Relaxed point defects in MgAl2C2 (P-3m1)

Each is one defect in a periodic cell, named by the atoms that it adds and removes. Nearby atoms may have rearranged, and its site needn't be the most stable one. Unless it was free, the lattice is the bulk crystal's, which may come from another functional.

One C vacancy (Al36C35Mg18, charge -2), loosely relaxed in r2SCAN+rVV10:
89
Lattice="10.1096 0 0 5.0548 8.7552 0 0 0 11.5449" pbc="T T T"
Mg 10.1 5.779 0.049
Mg 13.481 5.842 0.004
Mg 6.789 5.862 0.042
Mg 3.313 0.013 0.056
Mg 6.859 0.067 0.11
C 6.779 1.95 1.535
C 13.489 7.795 1.538
C 3.245 1.912 1.581
C 5.014 4.836 1.556
C 11.719 4.807 1.579
C 8.391 4.907 1.564
C 6.77 7.714 1.568
C 10.114 7.788 1.572
Al 8.907 1.192 1.863
Al 1.416 0.922 1.964
Al 5.046 0.98 2.031
Al 9.978 3.726 1.997
Al 3.318 3.868 2.035
Al 6.741 3.897 2.028
Al 5.058 6.81 2.025
Al 11.794 6.805 2.032
Al 8.448 6.816 2.056
Al 3.302 1.898 3.729
Al 6.839 1.904 3.672
Al 11.733 4.848 3.741
Al 5.036 4.851 3.728
Al 13.495 7.882 3.678
Al 8.441 4.86 3.764
Al 6.742 7.806 3.753
Al 10.123 7.797 3.755
Al 10.13 1.949 3.88
C 5.076 0.999 4.168
C 3.347 3.881 4.19
C 6.741 3.887 4.189
C 5.051 6.812 4.192
C 8.439 6.821 4.23
C 11.82 6.829 4.181
C 1.715 0.95 4.421
C 8.436 0.98 4.397
C 10.105 3.933 4.395
Mg 5.084 2.871 5.698
Mg 13.469 5.882 5.709
Mg 3.354 0.001 5.777
Mg 6.777 0.019 5.758
Mg 1.713 2.932 5.795
Mg 8.417 2.914 5.781
Mg 6.732 5.839 5.756
Mg 10.105 5.83 5.773
Mg 15.159 8.751 5.782
C 6.727 1.947 7.331
C 3.377 1.952 7.341
C 5.062 4.868 7.337
C 11.805 4.858 7.343
C 10.111 7.779 7.323
C 13.476 7.766 7.336
C 10.107 1.941 7.37
C 8.414 4.862 7.351
C 6.74 7.766 7.351
Al 1.685 0.977 7.791
Al 5.055 0.969 7.79
Al 8.426 0.974 7.789
Al 3.394 3.9 7.781
Al 6.734 3.891 7.791
Al 10.113 3.885 7.791
Al 5.055 6.806 7.794
Al 8.439 6.813 7.795
Al 11.79 6.806 7.789
Al 3.379 1.94 9.506
Al 6.728 1.931 9.501
Al 5.064 4.871 9.529
Al 8.431 4.877 9.497
Al 11.797 4.869 9.504
Al 6.762 7.775 9.493
Al 13.456 7.775 9.496
Al 10.102 1.94 9.552
Al 10.124 7.79 9.579
C 1.71 0.964 9.939
C 8.402 0.96 9.924
C 10.116 3.914 9.947
C 5.057 0.983 9.983
C 3.379 3.894 9.991
C 6.751 3.892 9.98
C 5.061 6.823 9.975
C 8.436 6.813 9.986
C 11.804 6.802 9.986
Mg 5.068 8.661 11.439
Mg 5.067 2.939 11.535
Mg 11.791 2.919 11.494
Mg 8.365 2.974 11.47

One C vacancy (Al36C35Mg18, charge -1, atomic moments summing to 0.4 μB), relaxed in r2SCAN+rVV10:
89
Lattice="10.1096 0 0 5.0548 8.7552 0 0 0 11.5449" pbc="T T T"
Mg 3.315 0.026 0.043
Mg 6.764 5.848 0.011
Mg 10.105 5.79 0.035
Mg 6.826 0.052 0.059
C 3.276 1.929 1.576
C 6.796 1.944 1.559
C 5.031 4.847 1.551
C 11.75 4.821 1.569
C 8.406 4.885 1.567
C 6.742 7.761 1.574
C 10.111 7.786 1.562
C 13.501 7.821 1.557
Al 8.747 1.127 1.93
Al 1.482 0.969 2.035
Al 5.055 0.97 2.035
Al 10.033 3.76 2.02
Al 3.344 3.879 2.031
Al 6.742 3.895 2.026
Al 5.057 6.811 2.031
Al 8.436 6.821 2.039
Al 11.794 6.819 2.032
Al 3.333 1.915 3.742
Al 6.804 1.915 3.712
Al 5.044 4.855 3.738
Al 11.763 4.852 3.738
Al 13.487 7.85 3.719
Al 8.43 4.862 3.751
Al 6.744 7.794 3.761
Al 10.116 7.788 3.753
Al 10.121 1.915 3.907
C 5.072 0.988 4.18
C 3.359 3.885 4.198
C 6.741 3.889 4.199
C 5.054 6.811 4.202
C 8.436 6.813 4.219
C 11.812 6.82 4.185
C 10.107 3.908 4.293
C 1.722 0.95 4.372
C 8.419 0.971 4.38
Mg 5.076 2.89 5.73
Mg 13.474 5.864 5.733
Mg 3.36 0.001 5.778
Mg 6.76 0.013 5.77
Mg 1.719 2.926 5.798
Mg 8.402 2.915 5.79
Mg 6.734 5.833 5.769
Mg 10.105 5.824 5.768
Mg 5.05 8.732 5.803
C 3.375 1.948 7.338
C 6.727 1.949 7.332
C 5.057 4.863 7.337
C 8.417 4.86 7.333
C 11.8 4.86 7.327
C 6.736 7.768 7.342
C 10.109 7.78 7.322
C 13.479 7.765 7.332
C 10.105 1.941 7.353
Al 1.683 0.977 7.793
Al 5.056 0.97 7.789
Al 8.424 0.973 7.789
Al 3.385 3.897 7.786
Al 6.735 3.892 7.792
Al 10.114 3.885 7.792
Al 5.055 6.803 7.796
Al 8.436 6.812 7.79
Al 11.79 6.81 7.784
Al 3.377 1.939 9.504
Al 6.73 1.933 9.499
Al 5.062 4.868 9.52
Al 8.431 4.881 9.493
Al 11.793 4.874 9.5
Al 6.762 7.774 9.491
Al 13.46 7.778 9.493
Al 10.104 1.943 9.552
Al 10.119 7.788 9.564
C 1.706 0.962 9.944
C 8.406 0.962 9.927
C 10.114 3.917 9.941
C 5.057 0.984 9.991
C 3.375 3.897 9.985
C 6.752 3.893 9.979
C 5.06 6.82 9.978
C 8.435 6.814 9.984
C 11.804 6.807 9.986
Mg 5.074 8.675 11.442
Mg 5.061 2.937 11.523
Mg 11.803 2.937 11.479
Mg 8.388 2.967 11.462
Mg 3.376 5.836 11.531

One C vacancy (Al72C71Mg36, charge +2), relaxed in r2SCAN+rVV10:
179
Lattice="10.1096 -5.8368 -5.7725 0 11.6736 -5.7725 10.1096 5.8368 5.7725" pbc="T T T"
Al 10.111 3.879 -9.504
Al 8.405 6.799 -9.468
Al 11.815 6.798 -9.468
Al 10.111 1.94 -7.785
Al 11.785 4.85 -7.769
Al 8.436 4.85 -7.768
Al 6.733 7.8 -7.767
Al 13.489 7.799 -7.768
Al 10.111 7.783 -7.61
C 8.431 6.814 -7.352
C 11.791 6.813 -7.352
C 10.111 9.723 -7.352
C 10.111 -1.942 -7.3
C 8.424 0.977 -7.325
C 11.797 0.977 -7.325
C 6.747 3.899 -7.33
C 10.111 3.885 -7.314
C 13.475 3.899 -7.33
C 5.065 6.812 -7.33
C 15.157 6.812 -7.33
C 3.373 9.727 -7.325
C 6.734 9.733 -7.314
C 13.487 9.733 -7.314
C 16.849 9.726 -7.325
Mg 10.11 -0.012 -5.783
Mg 8.425 2.898 -5.76
Mg 11.797 2.898 -5.76
Mg 5.037 8.766 -5.76
Mg 15.184 8.765 -5.761
Mg 6.709 5.818 -5.747
Mg 10.111 5.775 -5.707
Mg 13.513 5.819 -5.747
Mg 8.373 8.787 -5.707
Mg 11.85 8.787 -5.707
C 8.43 -1.01 -4.208
C 11.791 -1.01 -4.208
C 6.749 1.931 -4.215
C 10.11 1.93 -4.213
C 13.472 1.932 -4.215
C 5.057 4.864 -4.214
C 8.428 4.86 -4.219
C 11.792 4.86 -4.218
C 15.164 4.865 -4.214
C 3.363 7.797 -4.215
C 6.738 7.787 -4.218
C 10.111 7.782 -4.229
C 13.483 7.787 -4.218
C 16.859 7.797 -4.215
C 1.656 10.723 -4.209
C 5.042 10.708 -4.213
C 8.42 10.699 -4.218
C 11.801 10.7 -4.218
C 15.179 10.708 -4.213
C 18.566 10.723 -4.21
Al 15.161 0.968 -3.75
Al 3.37 3.891 -3.751
Al 16.852 3.891 -3.751
Al 1.684 6.816 -3.75
Al 18.537 6.816 -3.751
Al 6.73 -1.938 -3.731
Al 10.11 -1.923 -3.696
Al 13.492 -1.938 -3.731
Al 5.06 0.969 -3.75
Al 8.434 0.958 -3.745
Al 11.787 0.959 -3.745
Al 6.744 3.883 -3.747
Al 10.111 3.875 -3.737
Al 13.477 3.883 -3.747
Al 5.049 6.817 -3.747
Al 8.424 6.809 -3.744
Al 11.798 6.809 -3.744
Al 15.172 6.817 -3.747
Al 3.361 9.743 -3.745
Al 6.726 9.736 -3.737
Al 10.111 9.731 -3.744
Al 13.496 9.736 -3.737
Al 16.86 9.743 -3.745
Al 5.038 12.647 -3.745
Al 8.416 12.647 -3.747
Al 11.806 12.648 -3.747
Al 15.184 12.647 -3.745
Al 5.05 -0.969 -2.012
Al 8.408 -0.973 -1.997
Al 11.814 -0.973 -1.996
Al 15.171 -0.969 -2.012
Al 3.383 1.94 -2.037
Al 6.745 1.939 -2.023
Al 10.111 1.94 -2.019
Al 13.476 1.939 -2.024
Al 16.838 1.94 -2.038
Al 1.686 4.879 -2.038
Al 5.061 4.867 -2.028
Al 8.426 4.865 -2.021
Al 11.795 4.865 -2.021
Al 15.161 4.867 -2.028
Al 18.535 4.879 -2.038
Al 3.367 7.79 -2.024
Al 6.741 7.783 -2.021
Al 10.111 7.783 -2.02
Al 13.481 7.783 -2.021
Al 16.854 7.791 -2.024
Al 5.05 10.705 -2.019
Al 8.425 10.7 -2.021
Al 11.796 10.7 -2.021
Al 15.172 10.705 -2.019
Al 6.732 13.619 -2.024
Al 10.111 13.614 -2.028
Al 13.489 13.62 -2.023
C 5.059 0.974 -1.552
C 8.429 0.966 -1.556
C 11.792 0.966 -1.556
C 15.162 0.974 -1.552
C 3.372 3.893 -1.561
C 6.742 3.888 -1.56
C 10.111 3.888 -1.558
C 13.479 3.888 -1.56
C 16.85 3.893 -1.561
C 5.053 6.814 -1.561
C 8.426 6.811 -1.558
C 11.795 6.811 -1.558
C 15.169 6.814 -1.56
C 6.736 9.732 -1.557
C 10.111 9.729 -1.558
C 13.486 9.732 -1.557
C 8.421 12.648 -1.561
C 11.8 12.648 -1.561
C 10.111 15.564 -1.561
C 1.688 0.973 -1.528
C 18.533 0.973 -1.528
Mg 1.819 2.996 -0.067
Mg 18.402 2.995 -0.068
Mg 10.109 17.358 -0.068
Mg 3.358 0.007 -0.011
Mg 6.723 0.012 0.012
Mg 10.111 0.038 0.024
Mg 13.498 0.012 0.012
Mg 16.863 0.008 -0.011
Mg 5.076 2.928 -0.012
Mg 8.425 2.923 -0.002
Mg 11.796 2.924 -0.002
Mg 15.145 2.928 -0.012
Mg 6.745 5.84 0.001
Mg 10.11 5.838 -0.003
Mg 13.477 5.841 0.001
Mg 3.389 5.851 -0.013
Mg 16.831 5.852 -0.012
Mg 5.059 8.753 -0.002
Mg 8.426 8.754 -0.002
Mg 11.795 8.755 -0.002
Mg 15.162 8.753 -0.002
Mg 6.746 11.672 -0.002
Mg 10.111 11.669 0.001
Mg 13.476 11.672 -0.002
Mg 8.424 14.57 -0.013
Mg 11.798 14.57 -0.013
C 6.724 1.945 1.557
C 10.111 1.944 1.557
C 13.498 1.946 1.557
C 3.336 1.961 1.562
C 16.885 1.962 1.561
C 5.054 4.863 1.559
C 8.423 4.866 1.565
C 11.798 4.866 1.565
C 15.167 4.863 1.559
C 6.741 7.778 1.565
C 10.111 7.782 1.564
C 13.48 7.778 1.565
C 8.429 10.702 1.564
C 11.792 10.702 1.565
C 10.111 13.621 1.56
Al 6.734 3.89 2.022
Al 10.111 3.892 2.021
Al 13.487 3.891 2.022
Al 8.435 6.815 2.02
Al 11.786 6.815 2.02
Al 10.11 9.718 2.02
Al 8.413 4.857 3.734
Al 11.808 4.857 3.735
Al 10.111 7.783 3.788

One C vacancy (Al72C71Mg36, atomic moments summing to 0.6 μB), relaxed in r2SCAN+rVV10:
179
Lattice="10.1096 -5.8368 -5.7725 0 11.6736 -5.7725 10.1096 5.8368 5.7725" pbc="T T T"
Al 10.112 3.874 -9.517
Al 11.634 6.781 -9.508
Al 8.622 6.862 -9.519
Al 10.107 1.931 -7.792
Al 11.795 4.848 -7.783
Al 8.438 4.879 -7.802
Al 6.788 7.778 -7.806
Al 13.432 7.767 -7.792
Al 10.117 7.802 -7.638
C 10.102 -1.939 -7.359
C 8.418 0.97 -7.334
C 11.794 0.967 -7.332
C 6.752 3.899 -7.337
C 10.109 3.877 -7.326
C 13.48 3.88 -7.325
C 5.083 6.816 -7.343
C 8.437 6.807 -7.275
C 11.79 6.788 -7.259
C 15.139 6.809 -7.339
C 3.371 9.719 -7.336
C 6.737 9.73 -7.325
C 13.464 9.721 -7.323
C 16.837 9.716 -7.339
C 10.097 9.758 -7.245
Mg 6.742 0.008 -5.773
Mg 10.093 -0.033 -5.758
Mg 5.058 2.92 -5.773
Mg 8.427 2.925 -5.778
Mg 11.787 2.901 -5.766
Mg 3.375 5.833 -5.772
Mg 6.745 5.839 -5.769
Mg 13.478 5.833 -5.76
Mg 5.068 8.749 -5.782
Mg 15.16 8.754 -5.774
Mg 3.313 11.674 -5.756
Mg 6.712 11.682 -5.76
Mg 10.106 11.684 -5.754
Mg 13.491 11.678 -5.766
Mg 10.113 5.809 -5.743
Mg 8.4 8.781 -5.733
Mg 11.824 8.779 -5.72
C 8.41 -0.951 -4.2
C 11.755 -1.004 -4.195
C 6.732 1.948 -4.217
C 10.104 1.945 -4.209
C 13.462 1.93 -4.216
C 5.054 4.862 -4.217
C 8.425 4.863 -4.206
C 11.79 4.862 -4.203
C 15.155 4.863 -4.215
C 3.368 7.769 -4.218
C 6.737 7.786 -4.205
C 10.11 7.786 -4.194
C 13.481 7.79 -4.201
C 16.852 7.785 -4.219
C 1.689 10.665 -4.208
C 5.043 10.699 -4.212
C 8.417 10.7 -4.2
C 11.803 10.7 -4.199
C 15.179 10.707 -4.214
C 18.554 10.716 -4.213
Al 5.053 0.966 -3.756
Al 15.147 0.957 -3.758
Al 3.367 3.885 -3.759
Al 6.738 3.89 -3.75
Al 16.838 3.882 -3.762
Al 1.681 6.803 -3.758
Al 5.053 6.807 -3.75
Al 18.531 6.807 -3.759
Al 16.859 9.735 -3.753
Al 15.207 12.648 -3.753
Al 10.055 -2.011 -3.727
Al 13.445 -1.96 -3.734
Al 6.748 -1.943 -3.74
Al 8.418 0.986 -3.743
Al 11.774 0.957 -3.743
Al 10.107 3.885 -3.738
Al 13.471 3.882 -3.749
Al 8.425 6.812 -3.745
Al 11.794 6.812 -3.742
Al 15.165 6.812 -3.749
Al 3.374 9.712 -3.748
Al 6.726 9.733 -3.736
Al 10.109 9.731 -3.74
Al 13.496 9.738 -3.734
Al 5.002 12.64 -3.747
Al 8.405 12.645 -3.749
Al 11.807 12.646 -3.748
Al 5.048 -0.972 -2.017
Al 8.417 -0.955 -2
Al 11.772 -0.977 -2.006
Al 15.156 -0.978 -2.014
Al 3.371 1.932 -2.04
Al 6.731 1.95 -2.022
Al 10.105 1.948 -2.015
Al 13.47 1.941 -2.026
Al 16.831 1.929 -2.045
Al 1.677 4.869 -2.043
Al 5.048 4.862 -2.03
Al 8.421 4.866 -2.02
Al 11.794 4.866 -2.02
Al 15.163 4.865 -2.03
Al 18.529 4.872 -2.048
Al 3.366 7.774 -2.023
Al 6.736 7.782 -2.02
Al 10.11 7.785 -2.019
Al 13.483 7.786 -2.019
Al 16.852 7.788 -2.028
Al 5.045 10.699 -2.017
Al 8.42 10.701 -2.019
Al 11.8 10.703 -2.018
Al 15.178 10.706 -2.021
Al 6.718 13.61 -2.03
Al 10.108 13.613 -2.031
Al 13.498 13.613 -2.03
C 1.689 0.956 -1.587
C 5.052 0.973 -1.558
C 11.786 0.973 -1.556
C 15.151 0.969 -1.563
C 18.513 0.954 -1.591
C 3.361 3.884 -1.567
C 6.732 3.895 -1.558
C 10.107 3.895 -1.554
C 13.48 3.889 -1.561
C 16.848 3.883 -1.573
C 5.051 6.804 -1.558
C 8.421 6.812 -1.555
C 11.798 6.812 -1.553
C 15.169 6.81 -1.56
C 6.733 9.729 -1.554
C 10.11 9.734 -1.553
C 13.49 9.734 -1.553
C 8.415 12.65 -1.564
C 11.802 12.651 -1.563
C 10.103 15.563 -1.578
C 8.416 0.989 -1.548
Mg 1.723 2.955 -0.053
Mg 18.464 2.976 -0.065
Mg 10.112 17.389 -0.08
Mg 16.911 0.021 0.019
Mg 5.038 2.92 -0.012
Mg 8.413 2.92 -0.007
Mg 11.793 2.921 -0.006
Mg 15.164 2.922 -0.017
Mg 3.358 5.828 -0.005
Mg 6.731 5.834 -0.006
Mg 10.105 5.837 -0.007
Mg 13.478 5.839 -0.002
Mg 5.046 8.747 -0.005
Mg 8.421 8.75 -0.004
Mg 11.792 8.751 -0.001
Mg 6.736 11.667 -0.002
Mg 10.108 11.666 0.001
Mg 8.418 14.58 -0.014
Mg 11.805 14.58 -0.005
C 8.41 4.848 1.545
C 11.791 4.851 1.546
C 6.724 7.772 1.548
C 10.101 7.772 1.549
C 8.414 10.693 1.548
C 11.792 10.692 1.55
C 3.263 1.927 1.574
C 6.7 1.937 1.554
C 10.106 1.933 1.557
C 13.506 1.942 1.554
C 16.941 1.942 1.564
C 5.025 4.845 1.555
C 15.168 4.857 1.554
C 13.476 7.776 1.551
C 10.106 13.605 1.551
Al 6.715 3.882 2.012
Al 10.101 3.881 2.007
Al 13.487 3.886 2.013
Al 8.417 6.801 2.013
Al 11.784 6.803 2.016
Al 10.102 9.715 2.018
Al 8.401 4.847 3.72
Al 11.805 4.847 3.72
Al 10.099 7.77 3.784

One C vacancy (Al72C71Mg36, charge +1, atomic moments summing to 0.3 μB), relaxed in r2SCAN+rVV10:
179
Lattice="10.1096 -5.8368 -5.7725 0 11.6736 -5.7725 10.1096 5.8368 5.7725" pbc="T T T"
Al 10.113 3.893 -9.505
Al 8.489 6.824 -9.456
Al 11.743 6.805 -9.437
Al 10.111 1.939 -7.793
Al 11.795 4.85 -7.756
Al 8.435 4.861 -7.765
Al 6.743 7.789 -7.774
Al 13.482 7.784 -7.765
Al 10.124 7.734 -7.621
C 10.109 -1.923 -7.367
C 10.106 9.692 -7.367
C 8.423 0.978 -7.335
C 11.798 0.977 -7.335
C 6.748 3.895 -7.334
C 10.112 3.881 -7.315
C 13.481 3.887 -7.331
C 5.061 6.812 -7.334
C 8.411 6.802 -7.287
C 11.825 6.789 -7.257
C 15.165 6.809 -7.333
C 3.369 9.725 -7.331
C 6.734 9.731 -7.322
C 13.484 9.728 -7.32
C 16.849 9.723 -7.333
Mg 10.106 -0.02 -5.786
Mg 8.427 2.902 -5.765
Mg 11.796 2.891 -5.758
Mg 6.727 5.831 -5.757
Mg 13.496 5.829 -5.753
Mg 5.041 8.761 -5.767
Mg 15.187 8.763 -5.762
Mg 13.488 11.672 -5.772
Mg 10.117 5.784 -5.705
Mg 8.392 8.767 -5.736
Mg 11.839 8.764 -5.724
C 8.424 -0.993 -4.208
C 11.783 -1.008 -4.21
C 6.744 1.933 -4.218
C 10.109 1.93 -4.214
C 13.469 1.928 -4.216
C 5.061 4.865 -4.22
C 8.431 4.856 -4.208
C 11.79 4.855 -4.204
C 15.157 4.865 -4.219
C 3.362 7.795 -4.221
C 6.738 7.784 -4.211
C 10.112 7.778 -4.212
C 13.484 7.786 -4.206
C 16.86 7.799 -4.22
C 1.661 10.726 -4.207
C 5.043 10.705 -4.214
C 8.422 10.696 -4.22
C 11.801 10.695 -4.219
C 15.179 10.707 -4.213
C 18.568 10.735 -4.21
Al 10.098 -1.999 -3.762
Al 5.058 0.964 -3.754
Al 15.156 0.96 -3.756
Al 3.373 3.89 -3.763
Al 6.744 3.882 -3.75
Al 16.844 3.89 -3.764
Al 1.681 6.817 -3.762
Al 5.049 6.815 -3.753
Al 15.172 6.817 -3.75
Al 18.538 6.818 -3.762
Al 8.412 12.643 -3.755
Al 11.806 12.643 -3.754
Al 13.476 -1.954 -3.736
Al 6.735 -1.946 -3.74
Al 8.43 0.96 -3.749
Al 11.784 0.951 -3.747
Al 10.11 3.871 -3.732
Al 13.475 3.879 -3.748
Al 8.424 6.807 -3.746
Al 11.798 6.806 -3.742
Al 3.361 9.741 -3.747
Al 6.728 9.732 -3.743
Al 10.111 9.724 -3.749
Al 13.496 9.734 -3.739
Al 16.864 9.747 -3.747
Al 5.029 12.643 -3.747
Al 15.189 12.645 -3.749
Al 1.684 4.882 -2.054
Al 18.534 4.881 -2.054
Al 5.047 -0.97 -2.015
Al 8.422 -0.986 -2.021
Al 11.79 -0.994 -2.021
Al 15.169 -0.972 -2.016
Al 3.375 1.938 -2.039
Al 6.743 1.937 -2.026
Al 10.109 1.936 -2.018
Al 13.472 1.934 -2.026
Al 16.839 1.937 -2.043
Al 5.055 4.864 -2.035
Al 8.425 4.861 -2.021
Al 11.796 4.86 -2.02
Al 15.165 4.864 -2.033
Al 3.369 7.784 -2.028
Al 6.739 7.782 -2.023
Al 10.111 7.781 -2.021
Al 13.485 7.784 -2.022
Al 16.855 7.79 -2.029
Al 5.052 10.702 -2.02
Al 8.425 10.698 -2.025
Al 11.797 10.7 -2.024
Al 15.173 10.704 -2.019
Al 6.735 13.617 -2.03
Al 10.111 13.616 -2.039
Al 13.488 13.618 -2.03
C 1.686 0.968 -1.553
C 5.055 0.974 -1.557
C 8.429 0.961 -1.559
C 11.788 0.955 -1.561
C 15.161 0.972 -1.559
C 18.527 0.966 -1.563
C 3.365 3.891 -1.571
C 6.738 3.886 -1.562
C 10.11 3.885 -1.554
C 13.482 3.884 -1.561
C 16.854 3.89 -1.572
C 5.052 6.807 -1.564
C 8.424 6.808 -1.559
C 11.799 6.808 -1.557
C 15.171 6.81 -1.562
C 6.738 9.729 -1.561
C 10.112 9.73 -1.562
C 13.486 9.732 -1.559
C 8.425 12.647 -1.57
C 11.798 12.648 -1.569
C 10.108 15.565 -1.574
Mg 1.756 2.984 -0.071
Mg 18.457 2.982 -0.073
Mg 10.107 17.383 -0.081
Mg 3.331 0.019 0.007
Mg 6.729 0 0.002
Mg 10.109 0.02 0.011
Mg 16.885 0.022 0.003
Mg 5.062 2.922 -0.017
Mg 8.423 2.92 -0.007
Mg 11.795 2.919 -0.006
Mg 15.153 2.922 -0.018
Mg 3.373 5.834 -0.011
Mg 6.74 5.836 -0.005
Mg 10.109 5.839 -0.007
Mg 13.478 5.838 -0.002
Mg 16.845 5.841 -0.01
Mg 5.053 8.748 -0.007
Mg 8.424 8.754 -0.007
Mg 11.795 8.755 -0.005
Mg 15.167 8.751 -0.005
Mg 6.746 11.67 -0.008
Mg 10.111 11.672 -0.007
Mg 13.476 11.67 -0.006
Mg 8.428 14.582 -0.018
Mg 11.796 14.582 -0.016
C 10.109 1.937 1.55
C 8.417 10.705 1.543
C 11.8 10.704 1.542
C 3.305 1.941 1.577
C 6.717 1.943 1.551
C 13.499 1.944 1.552
C 16.909 1.947 1.574
C 5.045 4.852 1.554
C 8.421 4.859 1.552
C 11.795 4.861 1.555
C 15.166 4.857 1.554
C 6.733 7.777 1.554
C 10.107 7.783 1.554
C 13.48 7.778 1.557
C 10.11 13.629 1.552
Al 6.73 3.887 2.013
Al 10.108 3.886 2.009
Al 13.485 3.888 2.015
Al 8.428 6.81 2.015
Al 11.786 6.812 2.017
Al 10.108 9.73 2.013
Al 8.409 4.857 3.723
Al 11.806 4.858 3.726
Al 10.107 7.788 3.784
